Tetragonal Sr2CaGaN3 from first principles

Sr2CaGaN3 was built from Sr2CaBN3 (P4/mmm; itself a constructed crystal) by replacing B by Ga.

Method
The geometry is from r2SCAN (our DFT code, 500 eV cutoff) under symmetry constraints. Single-point runs followed with the hybrid HSE06 (VASP) and RPA@r2SCAN (VASP). Values from PBEsol (VASP) follow a separate relaxation.

Computing times, on virtual CPUs of a shared AMD EPYC server
Method | k-points | One run
r2SCAN (our DFT code) | 11×11×5 | 58 s on 1 CPU
r2SCAN (VASP) | 11×11×5 | not given
PBEsol (VASP) | 11×11×5 | not given
HSE06 (VASP) | 10×10×6 | not given
r2SCANh (VASP) | 6×6×3 | not given
RPA@r2SCAN (VASP) | n/a | not given
One run is the wall time to compute the 7-atom cell from scratch, at fixed geometry with those k-points, plus any analysis of its bands, orbitals and charges, which differs between methods. HSE06 (VASP) takes its exact exchange from every second k-point along each axis. The RPA's time for a cell covers about twenty starts of its program, on the primitive cell and several k-meshes, which count as one run.

The RPA's numerical error is about 5 meV per atom in a crystal with a clear gap and 15 in one without, or at times three times that, so it doesn't resolve smaller differences.

Structure
The crystal is tetragonal (P4/mmm). Its primitive cell in extended XYZ format, in Å:
7
Lattice="3.7525 0 0 0 3.7525 0 0 0 9.1503" pbc="T T T"
Ga 1.876 1.876 4.575
N 0 0 0
N 1.876 1.876 2.812
N 1.876 1.876 6.338
Ca 1.876 1.876 0
Sr 0 0 2.394
Sr 0 0 6.757

Sr has 5 N at 2.39 to 2.69 Å; Ca has 6 N at 2.65 to 2.81 Å.

Properties
Method | Band gap (eV) | Formation energy (eV/atom) | Volume per atom (Å³)
r2SCAN | 0.00 | −0.730 | 18.41
HSE06 | 0.36 | n/a | n/a
PBEsol | 0.00 | −0.683 | 17.97
RPA@r2SCAN | n/a | −0.667 | n/a

It has no band gap in r2SCAN.

Stability
At 0 K, BEEF-vdW in the program VASP finds it unstable, with imaginary vibration at the zone centre (down to 64i cm⁻¹).